Relaxed structures from a DFT study of these cases:
- an O vacancy near the interface of amorphous HfO2 on amorphous InGaZn4O7
- an O vacancy with added NH near the interface of amorphous HfO2 on amorphous InGaZn4O7

They can include metastable forms and reference structures, such as a clean host or a free molecule. Learned potentials proposed many of the starting structures, and made any amorphous part.

A periodic cell (Ga11HHf40In11NO156Zn44, charge +1, net moment 1 μB), relaxed in r2SCAN:
264
Lattice="11 0 0 0 11 0 0 0 26.5684" pbc="T T T"
O 4.364 8.608 0.157
O 10.934 7.105 0.538
O 2.928 6.472 0.672
In 1.458 2.484 0.839
O 9.71 9.486 0.838
O 6.763 8.96 0.903
Zn 0.167 10.756 1.044
Zn 7.33 7.098 1.105
O 6.167 5.539 1.312
Zn 5.896 1.78 1.415
O 1.275 4.448 1.477
Zn 2.843 8.352 1.475
O 5.152 10.969 1.521
O 1.839 9.938 1.57
In 7.987 10.502 1.563
O 10.854 1.548 2.014
Zn 4.419 6.005 1.964
Zn 3.317 0.043 2.171
Zn 10.165 7.921 2.161
O 7.797 1.427 2.302
O 2.621 1.847 2.471
Zn 5.534 9.131 2.498
O 5.403 3.226 2.573
O 8.902 4.112 2.661
Zn 6.927 4.354 2.682
Ga 9.298 2.347 2.759
O 8.425 7.244 2.77
O 4.246 7.786 2.88
Zn 1.471 5.155 3.218
O 3.449 5.404 3.607
O 0.116 6.494 3.64
O 7.05 9.944 3.566
Zn 0.984 1.826 3.709
In 3.736 3.199 3.727
O 10.256 9.159 3.894
O 4.002 10.569 4.018
In 9.056 5.694 4.105
Zn 5.802 0.234 4.364
O 1.722 3.505 4.447
Zn 8.206 8.657 4.414
O 9.961 1.869 4.502
O 7.103 4.871 4.61
Ga 3.629 7.033 4.593
O 2.195 8.335 4.572
Zn 10.14 10.929 4.687
Ga 0.405 7.944 4.751
O 5.037 2.05 5.023
O 1.269 0.282 5.089
Ga 2.738 10.016 5.159
Zn 6.369 3.356 5.451
O 8.288 7.186 5.659
O 5.053 7.363 5.713
Zn 1.058 4.669 5.917
O 10.062 4.949 5.854
Zn 9.569 3.058 6.087
Zn 6.542 6.135 6.075
O 8.912 10.405 6.095
O 2.382 6.077 6.266
O 6.022 10.842 6.377
Ga 1.187 1.337 6.637
O 0.099 7.928 6.563
O 7.776 2.42 6.728
Zn 5.384 8.982 6.705
Zn 4.68 1.295 6.755
Ga 7.701 0.505 6.92
O 0.456 2.976 6.936
O 5.367 4.495 6.866
O 3.302 9.475 6.874
In 9.486 6.554 7.31
Zn 10.201 9.56 7.331
O 2.861 1.122 7.393
Zn 3.727 5.29 7.454
Zn 2.007 7.654 7.526
O 0.133 0.274 7.724
O 7.652 5.508 7.957
O 6.369 8.331 8.315
In 6.607 3.637 8.391
Ga 2.68 10.445 8.448
O 5.246 2.013 8.496
O 7.728 0.273 8.74
Zn 0.655 3.871 8.719
O 10.673 5.54 8.748
O 9.405 8.386 8.722
O 3.512 6.877 8.835
O 1.497 9.059 8.847
O 2.619 4.134 8.869
Zn 3.332 2.349 9.191
Zn 4.649 8.344 9.387
Ga 0.271 0.909 9.455
Zn 5.79 0.53 9.583
In 6.758 6.438 9.581
O 4.239 10.245 9.553
O 2.078 0.76 9.829
In 7.708 9.336 9.759
O 10.75 2.583 9.876
O 5.366 4.881 10.015
In 10.926 8.911 10.255
Zn 8.294 1.364 10.419
O 7.393 3.119 10.401
In 3.312 5.475 10.423
O 10.137 10.864 10.404
Ga 10.286 5.877 10.489
O 6.068 7.98 10.817
O 8.431 6.097 10.892
O 4.069 2.113 11.04
O 0.532 7.101 11.06
O 6.933 10.992 11.094
Zn 5.59 3.349 11.338
O 8.915 8.849 11.469
In 3.393 10.993 11.479
Zn 8.422 4.25 11.659
Zn 10.81 2.607 11.831
O 10.43 4.533 11.771
O 1.645 9.793 11.879
O 2.309 4.564 12.076
O 3.713 6.867 12.086
Zn 2.072 7.931 12.086
Zn 9.331 10.611 12.213
O 9.105 1.612 12.301
Zn 2.776 2.644 12.457
Zn 8.243 7.386 12.522
Ga 5.166 7.955 12.49
O 4.719 9.734 12.541
Zn 6.356 10.8 12.934
O 5.164 4.013 13.145
Zn 0.635 5.422 13.096
O 0.999 1.776 13.153
O 3.776 0.959 13.443
O 6.474 7.039 13.432
Zn 1.018 10.77 13.497
O 8.215 4.121 13.601
Zn 3.519 5.145 13.577
O 1.361 7.24 13.741
O 6.589 1.619 13.806
O 10.185 10.009 13.849
Ga 8.316 2.281 13.885
O 9.453 6.732 13.898
Zn 6.467 5.083 14.025
Zn 10.69 8.143 14.314
O 7.146 9.603 14.273
O 2.991 3.2 14.435
Zn 4.035 10.347 14.635
Hf 4.864 2.277 14.694
N 0.15 4.473 14.809
O 4.452 8.359 14.76
O 2.053 9.967 14.969
Hf 1.199 2.691 15.082
O 9.394 1.548 15.195
Hf 9.229 5.314 15.339
O 3.096 5.866 15.36
Hf 2.548 7.807 15.359
Hf 8.721 10.358 15.356
H 0.692 5.008 15.503
Hf 6.472 7.894 15.512
O 7.226 5.942 15.643
O 4.754 0.752 16.046
O 5.181 3.848 15.982
O 8.432 8.392 16.116
O 8.213 3.779 16.247
O 0.621 7.993 16.155
O 0.975 1.212 16.407
O 7.531 0.51 16.522
O 10.239 10.036 16.59
O 1.95 3.506 16.855
O 5.272 6.556 16.996
O 5.867 9.116 17.016
Hf 1.254 10.229 16.952
Hf 3.487 4.809 17.088
O 9.787 6.056 17.127
Hf 8.742 2.076 17.244
O 2.865 8.801 17.176
Hf 6.621 4.711 17.4
Hf 10.035 8.052 17.456
Hf 5.841 0.097 17.683
O 10.284 3.541 18.083
Hf 4.439 7.949 18.193
O 2.093 0.578 18.328
O 10.124 1.038 18.348
O 7.247 2.877 18.335
Hf 0.903 2.347 18.421
O 2.958 6.272 18.365
O 4.888 4.265 18.489
O 0.289 9.377 18.644
O 7.665 5.843 18.748
O 8.714 8.672 18.914
O 7.47 0.309 19.002
O 4.718 9.898 18.957
O 5.076 1.507 19.207
Hf 9.546 5.137 19.22
O 2.256 3.78 19.317
O 0.252 6.847 19.349
Hf 9.318 10.615 19.593
O 5.592 7.426 19.827
Hf 4.15 3.24 20.088
Hf 1.804 5.651 20.134
Hf 7.177 2.002 20.346
Hf 7.62 7.694 20.306
O 8.634 3.64 20.372
Hf 1.013 8.735 20.395
O 2.338 10.343 20.448
O 0.601 1.985 20.456
Hf 4.33 10.979 20.551
O 2.694 7.585 20.671
O 10.914 4.677 20.754
O 8.946 1.12 20.875
O 8.941 6.405 20.949
O 5.863 3.428 21.11
O 10.842 10.333 21.052
O 3.312 1.667 21.183
O 3.569 5.037 21.202
O 8.308 9.51 21.279
O 6.129 0.515 21.427
Hf 10.017 2.739 21.546
Hf 4.65 7.357 21.674
Hf 1.546 0.725 21.804
O 4.648 9.445 21.88
O 10.911 7.975 22.064
O 6.658 7.994 22.164
O 1.372 5.926 22.325
Hf 10.174 5.89 22.503
O 5.732 5.882 22.645
O 7.799 2.523 22.66
Hf 6.522 10.043 22.737
Hf 9.824 9.854 22.833
O 10.823 1.161 22.92
O 1.709 3.262 22.942
O 1.668 9.708 22.926
Hf 6.512 4.063 22.985
O 10.268 3.925 23.199
Hf 2.936 4.684 23.157
O 3.541 7.243 23.368
Hf 1.516 7.712 23.447
O 8.248 5.477 23.453
O 4.597 3.476 23.633
O 8.236 10.871 23.558
O 2.341 0.995 23.751
O 8.799 8.254 23.774
Hf 7.069 7.069 24.099
O 5.689 0.572 24.222
Hf 0.517 2.466 24.474
O 10.933 6.71 24.465
O 6 8.872 24.513
Hf 7.73 1.501 24.652
O 10.787 9.639 24.677
Hf 4.036 1.875 24.849
Zn 9.113 4.127 24.91
O 2.437 5.658 24.883
O 7.161 3.566 24.98
Hf 1.826 10.431 24.951
O 9.524 2.072 25.091
O 5.567 6.102 25.259
O 2.139 8.419 25.258
Hf 3.88 7.157 25.487
O 2.368 2.897 25.576
Hf 9.829 8.087 25.631
O 10.955 4.093 25.735
O 3.627 0.015 25.758
O 8.168 6.993 25.904
O 0.801 0.85 26.032
Hf 5.525 10.172 26.074
O 7.251 0.387 26.312
Zn 5.883 4.389 26.273
O 5.084 2.589 26.372
Hf 1.07 5.619 26.419

A periodic cell (Ga11HHf40In11NO156Zn44), relaxed in r2SCAN:
264
Lattice="11 0 0 0 11 0 0 0 26.5684" pbc="T T T"
O 4.375 8.602 0.155
O 10.936 7.1 0.562
O 2.938 6.463 0.675
In 1.452 2.498 0.854
O 6.765 8.955 0.919
O 9.706 9.481 0.878
Zn 7.33 7.095 1.121
Zn 0.147 10.766 1.064
O 6.167 5.535 1.326
Zn 5.897 1.778 1.429
O 1.275 4.461 1.488
Zn 2.848 8.351 1.466
O 1.849 9.948 1.51
O 5.159 10.966 1.531
In 7.981 10.499 1.59
O 10.847 1.556 2.035
Zn 4.419 6.008 1.976
Zn 3.317 0.048 2.16
Zn 10.161 7.917 2.184
O 7.792 1.428 2.326
O 2.618 1.849 2.481
Zn 5.529 9.131 2.51
O 5.4 3.225 2.587
O 8.897 4.115 2.684
Zn 6.921 4.355 2.702
Ga 9.292 2.35 2.784
O 8.419 7.247 2.79
O 4.234 7.79 2.887
Zn 1.469 5.168 3.227
O 3.449 5.409 3.619
O 7.042 9.945 3.582
Zn 0.981 1.833 3.72
In 3.732 3.203 3.738
O 0.113 6.504 3.656
O 10.255 9.171 3.913
O 3.992 10.577 4.014
In 9.045 5.703 4.126
Zn 5.792 0.239 4.375
O 1.717 3.516 4.449
Zn 8.205 8.678 4.449
O 9.958 1.875 4.524
O 7.091 4.88 4.626
Ga 3.619 7.037 4.611
O 2.191 8.35 4.578
Zn 10.138 10.937 4.722
Ga 0.403 7.955 4.768
O 5.029 2.058 5.035
O 1.271 0.294 5.095
Ga 2.74 10.028 5.17
Zn 6.364 3.361 5.474
O 8.279 7.196 5.675
O 5.051 7.378 5.718
Zn 1.052 4.689 5.919
O 10.053 4.962 5.868
Zn 9.566 3.069 6.111
Zn 6.532 6.144 6.098
O 8.897 10.398 6.111
O 2.384 6.095 6.263
O 6.015 10.847 6.379
Ga 1.187 1.356 6.639
O 0.096 7.939 6.576
O 7.771 2.426 6.735
Zn 5.371 8.988 6.735
Zn 4.679 1.299 6.769
Ga 7.691 0.508 6.939
O 0.465 2.999 6.931
O 5.356 4.505 6.877
O 3.303 9.495 6.885
In 9.473 6.579 7.331
O 2.857 1.136 7.4
Zn 10.204 9.572 7.365
Zn 3.718 5.305 7.472
Zn 1.996 7.67 7.547
O 0.106 0.307 7.707
O 7.635 5.53 7.969
O 6.355 8.348 8.339
In 6.593 3.656 8.413
O 5.239 2.024 8.499
Ga 2.672 10.467 8.465
Zn 0.653 3.899 8.717
O 10.689 5.576 8.74
O 9.404 8.399 8.745
O 7.705 0.284 8.753
O 3.501 6.905 8.833
O 1.465 9.098 8.835
O 2.617 4.153 8.878
Zn 3.325 2.365 9.206
Ga 0.248 0.937 9.441
Zn 4.641 8.364 9.438
Zn 5.741 0.565 9.643
In 6.748 6.466 9.603
O 4.202 10.257 9.593
O 2.051 0.787 9.834
O 10.689 2.611 9.811
In 7.706 9.359 9.787
O 5.358 4.899 10.022
In 10.945 8.953 10.304
Zn 8.276 1.361 10.428
O 7.383 3.131 10.407
In 3.304 5.517 10.437
O 10.111 10.895 10.388
Ga 10.292 5.925 10.479
O 6.056 8.002 10.848
O 8.437 6.129 10.882
O 4.099 2.089 11.032
O 0.549 7.126 11.059
O 6.906 10.997 11.101
Zn 5.587 3.362 11.357
O 8.932 8.885 11.485
In 3.328 10.981 11.53
Zn 8.427 4.279 11.642
O 10.428 4.559 11.732
Zn 10.78 2.634 11.765
O 1.578 9.806 11.924
O 2.319 4.581 12.06
O 3.704 6.897 12.077
Zn 2.06 7.961 12.163
Zn 9.414 10.637 12.248
O 9.091 1.614 12.291
Zn 2.767 2.658 12.39
Zn 8.271 7.421 12.534
Ga 5.159 7.946 12.558
O 4.708 9.733 12.582
Zn 6.373 10.776 12.946
O 1.023 1.827 12.97
Zn 0.622 5.385 13.095
O 5.159 4.011 13.159
O 6.527 7.029 13.41
O 3.719 0.93 13.461
O 8.21 4.113 13.575
Zn 3.493 5.107 13.618
Zn 1.032 10.838 13.692
O 6.551 1.613 13.782
O 1.387 7.135 13.764
Ga 8.276 2.275 13.864
O 9.458 6.728 13.904
O 10.19 9.969 13.88
Zn 6.482 5.095 13.961
Zn 10.738 8.109 14.322
O 7.144 9.586 14.295
O 2.989 3.193 14.383
Zn 4.067 10.256 14.606
Hf 4.823 2.225 14.692
O 4.502 8.203 14.728
N 0.084 4.423 14.777
O 2.175 9.713 14.888
Hf 1.192 2.638 14.978
O 9.31 1.526 15.183
Hf 9.218 5.31 15.341
O 3.074 5.736 15.438
Hf 2.564 7.706 15.418
Hf 8.73 10.315 15.386
H 0.653 4.928 15.473
Hf 6.476 7.851 15.536
O 0.965 0.819 15.607
O 7.192 5.894 15.619
O 4.764 0.676 16.022
O 5.098 3.753 16.05
O 8.435 8.347 16.141
O 8.176 3.773 16.237
O 0.627 7.898 16.158
O 7.537 0.458 16.567
O 10.245 9.976 16.623
O 1.876 3.27 16.816
Hf 1.303 10.254 16.883
O 5.326 6.545 17.037
O 5.849 9.087 17.029
Hf 3.395 4.628 17.138
O 9.77 6.024 17.136
Hf 8.736 2.082 17.214
O 2.879 8.756 17.196
Hf 6.584 4.702 17.392
Hf 10.079 8.023 17.475
Hf 5.835 0.055 17.684
O 1.927 0.677 18.096
O 10.25 3.511 18.079
Hf 4.436 7.905 18.214
O 10.132 1.019 18.3
O 7.234 2.832 18.333
O 2.946 6.209 18.335
Hf 0.897 2.289 18.528
O 4.877 4.246 18.521
O 0.321 9.366 18.654
O 7.659 5.795 18.757
O 8.739 8.644 18.937
O 7.457 0.241 19.039
O 4.7 9.867 18.979
O 5.071 1.475 19.222
O 2.294 3.781 19.24
Hf 9.546 5.099 19.2
O 0.254 6.809 19.326
Hf 9.335 10.591 19.576
O 5.612 7.403 19.848
Hf 4.165 3.21 20.109
Hf 1.817 5.651 20.104
Hf 7.184 1.965 20.321
Hf 7.638 7.672 20.313
O 8.626 3.618 20.387
Hf 1.047 8.753 20.39
O 0.606 1.976 20.527
O 2.731 7.552 20.625
O 2.369 10.293 20.577
Hf 4.332 10.95 20.573
O 10.921 4.651 20.757
O 8.959 1.103 20.855
O 8.954 6.382 20.953
O 5.879 3.392 21.123
O 10.852 10.323 21.063
O 3.308 1.649 21.199
O 3.557 4.986 21.207
O 8.325 9.496 21.303
O 6.136 0.502 21.45
Hf 9.986 2.724 21.581
Hf 4.667 7.352 21.685
Hf 1.557 0.697 21.853
O 4.684 9.42 21.905
O 10.931 7.964 22.074
O 6.683 7.963 22.178
O 1.385 5.921 22.327
Hf 10.196 5.875 22.486
O 7.843 2.515 22.684
O 5.724 5.859 22.66
Hf 6.566 10.019 22.731
Hf 9.859 9.846 22.858
O 10.816 1.133 22.959
O 1.716 3.239 22.967
Hf 6.525 4.044 22.985
O 1.616 9.704 23.017
O 10.282 3.92 23.219
Hf 2.939 4.663 23.159
O 3.546 7.262 23.377
O 8.256 5.465 23.455
Hf 1.516 7.692 23.476
O 4.606 3.459 23.641
O 8.259 10.864 23.575
O 2.341 0.977 23.797
O 8.813 8.244 23.795
Hf 7.085 7.054 24.11
O 5.705 0.573 24.248
Hf 0.521 2.453 24.497
O 10.939 6.7 24.491
O 6.029 8.867 24.521
Hf 7.742 1.49 24.666
O 10.759 9.654 24.747
Hf 4.043 1.865 24.865
Zn 9.119 4.124 24.915
O 2.442 5.658 24.878
O 7.161 3.558 24.987
Hf 1.819 10.414 25.015
O 9.527 2.076 25.124
O 5.574 6.096 25.271
O 2.127 8.395 25.298
Hf 3.89 7.149 25.489
O 2.378 2.896 25.595
Hf 9.83 8.079 25.653
O 3.642 0.007 25.781
O 10.966 4.088 25.756
O 8.169 6.978 25.923
O 0.798 0.862 26.064
Hf 5.541 10.167 26.076
O 7.266 0.38 26.333
Zn 5.888 4.383 26.28
O 5.086 2.588 26.391
Hf 1.075 5.625 26.419

A periodic cell (Ga11HHf40In11NO156Zn44), relaxed in r2SCAN:
264
Lattice="11 0 0 0 11 0 0 0 26.5684" pbc="T T T"
O 4.384 8.608 0.158
O 10.938 7.112 0.56
O 2.936 6.478 0.688
In 1.458 2.51 0.845
O 6.772 8.964 0.92
O 9.712 9.493 0.877
Zn 7.337 7.104 1.117
Zn 0.151 10.78 1.06
O 6.17 5.545 1.322
Zn 5.902 1.787 1.427
O 1.274 4.469 1.488
Zn 2.854 8.363 1.472
O 1.857 9.961 1.496
O 5.165 10.975 1.528
In 7.988 10.509 1.589
O 10.852 1.569 2.029
Zn 4.427 6.02 1.98
Zn 3.322 0.061 2.154
Zn 10.163 7.932 2.18
O 7.797 1.44 2.318
O 2.621 1.861 2.475
Zn 5.534 9.142 2.507
O 5.403 3.236 2.582
O 8.901 4.128 2.675
Zn 6.926 4.364 2.696
Ga 9.296 2.363 2.776
O 8.422 7.26 2.786
O 4.24 7.803 2.891
Zn 1.474 5.183 3.224
O 3.454 5.42 3.618
O 7.046 9.96 3.58
Zn 0.983 1.848 3.715
In 3.735 3.215 3.734
O 0.118 6.52 3.652
O 10.255 9.188 3.909
O 3.992 10.594 4.011
In 9.048 5.716 4.118
Zn 5.794 0.251 4.372
O 1.721 3.529 4.447
Zn 8.209 8.695 4.446
O 9.958 1.89 4.517
O 7.096 4.892 4.619
Ga 3.615 7.051 4.613
O 2.191 8.369 4.572
Zn 10.138 10.953 4.72
Ga 0.404 7.972 4.763
O 5.032 2.069 5.03
O 1.27 0.309 5.093
Ga 2.74 10.046 5.168
Zn 6.369 3.372 5.465
O 8.278 7.211 5.669
O 5.049 7.389 5.722
Zn 1.049 4.703 5.914
O 10.052 4.978 5.862
Zn 9.564 3.084 6.103
Zn 6.535 6.156 6.089
O 8.899 10.414 6.111
O 2.382 6.117 6.244
O 6.017 10.859 6.377
Ga 1.185 1.371 6.637
O 0.096 7.958 6.571
O 7.771 2.441 6.729
Zn 5.375 9.002 6.732
Zn 4.679 1.31 6.763
Ga 7.692 0.524 6.939
O 0.458 3.013 6.923
O 5.359 4.519 6.861
O 3.303 9.51 6.884
In 9.47 6.597 7.324
O 2.856 1.149 7.396
Zn 3.716 5.315 7.437
Zn 10.206 9.59 7.367
Zn 1.994 7.694 7.533
O 0.106 0.325 7.71
O 7.63 5.552 7.964
O 6.356 8.371 8.346
In 6.59 3.676 8.405
O 5.24 2.04 8.488
Ga 2.669 10.486 8.465
Zn 0.645 3.908 8.713
O 10.697 5.597 8.722
O 9.405 8.416 8.746
O 7.705 0.303 8.753
O 2.616 4.161 8.825
O 3.499 6.931 8.815
O 1.465 9.116 8.83
Zn 3.328 2.383 9.195
Ga 0.244 0.958 9.445
Zn 4.634 8.392 9.43
Zn 5.731 0.592 9.649
In 6.737 6.489 9.599
O 4.195 10.279 9.599
O 2.049 0.807 9.834
O 10.687 2.628 9.818
In 7.709 9.379 9.788
O 5.348 4.917 10.005
In 10.95 8.973 10.304
Zn 8.273 1.385 10.418
O 7.376 3.152 10.395
In 3.288 5.529 10.384
O 10.109 10.905 10.383
Ga 10.29 5.946 10.458
O 8.431 6.158 10.865
O 6.019 8.013 10.852
O 4.108 2.107 11.021
O 6.897 0.011 11.098
O 0.546 7.143 11.051
Zn 5.588 3.39 11.355
In 3.307 0.002 11.536
O 8.924 8.9 11.491
Zn 8.421 4.302 11.628
O 10.408 4.579 11.698
Zn 10.781 2.665 11.788
O 1.578 9.803 11.925
O 2.279 4.588 11.965
O 3.709 6.855 12.122
Zn 2.058 7.954 12.15
Zn 9.41 10.657 12.238
O 9.084 1.629 12.275
Zn 2.742 2.678 12.349
Zn 8.292 7.413 12.534
Ga 5.154 7.957 12.568
O 4.681 9.747 12.608
Zn 6.354 10.808 12.937
O 1.038 1.818 12.954
Zn 0.549 5.395 13.119
O 5.194 4.068 13.156
O 6.542 7.052 13.409
O 3.709 0.975 13.462
Zn 3.512 5.147 13.455
O 8.207 4.133 13.559
Zn 1 10.908 13.701
O 6.522 1.652 13.76
Ga 8.259 2.301 13.837
O 1.392 7.17 13.769
O 9.49 6.707 13.893
O 10.183 9.989 13.874
Zn 6.53 5.121 13.994
O 3.007 3.298 14.299
Zn 10.715 8.129 14.296
O 7.093 9.604 14.293
Zn 4.087 10.319 14.6
Hf 4.804 2.282 14.678
N 0.112 4.392 14.748
O 4.472 8.152 14.704
O 2.185 9.801 14.892
Hf 1.214 2.733 14.972
O 9.242 1.5 15.155
H 1.849 5.343 15.327
Hf 9.362 5.254 15.337
Hf 2.546 7.847 15.397
Hf 8.693 10.35 15.355
O 2.767 5.699 15.491
Hf 6.486 7.844 15.513
O 0.888 0.888 15.628
O 7.221 5.913 15.653
O 4.762 0.704 16.008
O 5.062 3.786 16.071
O 0.599 8.026 16.134
O 8.423 8.365 16.106
O 8.212 3.782 16.227
O 7.507 0.464 16.565
O 10.162 10.047 16.647
O 1.967 3.256 16.828
Hf 1.228 10.32 16.876
O 5.194 6.49 16.977
O 5.83 9.064 17.007
Hf 8.747 2.074 17.188
O 9.804 6.06 17.163
O 2.855 8.772 17.206
Hf 3.427 4.627 17.292
Hf 6.613 4.696 17.366
Hf 10.032 8.062 17.443
Hf 5.823 0.059 17.676
O 1.923 0.679 18.109
O 10.274 3.534 18.059
Hf 4.425 7.902 18.199
O 10.141 1.053 18.31
O 7.245 2.826 18.303
O 2.961 6.242 18.425
Hf 0.913 2.312 18.51
O 4.931 4.242 18.58
O 7.653 5.796 18.74
O 0.265 9.4 18.651
O 8.708 8.644 18.922
O 7.46 0.238 19.026
O 4.706 9.861 18.971
O 5.072 1.474 19.22
O 2.346 3.81 19.221
Hf 9.554 5.109 19.186
O 0.301 6.854 19.386
Hf 9.345 10.59 19.559
O 5.601 7.4 19.838
Hf 4.185 3.202 20.157
Hf 1.819 5.664 20.16
Hf 7.199 1.96 20.298
Hf 7.633 7.671 20.309
O 8.638 3.614 20.361
Hf 1.03 8.746 20.374
O 0.632 1.994 20.517
O 2.372 10.291 20.565
Hf 4.334 10.938 20.568
O 10.929 4.658 20.744
O 2.709 7.56 20.716
O 8.969 1.104 20.842
O 8.958 6.383 20.945
O 5.906 3.38 21.136
O 10.857 10.326 21.059
O 3.325 1.64 21.215
O 3.573 4.982 21.237
O 8.336 9.495 21.293
O 6.146 0.5 21.437
Hf 9.997 2.728 21.568
Hf 4.674 7.348 21.689
Hf 1.562 0.693 21.844
O 4.688 9.42 21.907
O 10.938 7.968 22.075
O 6.688 7.971 22.173
O 1.385 5.905 22.352
Hf 10.196 5.886 22.492
O 7.873 2.522 22.688
O 5.753 5.86 22.657
Hf 6.575 10.027 22.725
O 10.823 1.142 22.945
Hf 9.868 9.846 22.851
O 1.732 3.239 22.963
Hf 6.548 4.044 22.993
O 1.619 9.713 23.017
O 10.295 3.925 23.207
Hf 2.952 4.659 23.187
O 3.566 7.244 23.39
O 8.274 5.468 23.463
Hf 1.54 7.7 23.456
O 4.624 3.46 23.642
O 8.268 10.864 23.569
O 2.342 0.979 23.795
O 8.826 8.24 23.784
Hf 7.092 7.061 24.108
O 5.718 0.577 24.24
Hf 0.534 2.453 24.487
O 10.957 6.714 24.488
O 6.043 8.873 24.52
Hf 7.759 1.49 24.662
O 10.76 9.67 24.748
Hf 4.053 1.862 24.86
Zn 9.136 4.122 24.912
O 2.457 5.654 24.901
O 7.175 3.558 24.992
Hf 1.824 10.416 25.015
O 9.542 2.078 25.122
O 5.583 6.099 25.27
O 2.138 8.397 25.285
Hf 3.897 7.149 25.5
O 2.391 2.899 25.586
Hf 9.84 8.088 25.646
O 10.981 4.093 25.748
O 3.653 0.008 25.773
O 8.176 6.992 25.92
O 0.809 0.872 26.063
Hf 5.552 10.17 26.073
O 7.276 0.382 26.328
Zn 5.894 4.386 26.279
O 5.093 2.59 26.386
Hf 1.077 5.637 26.422
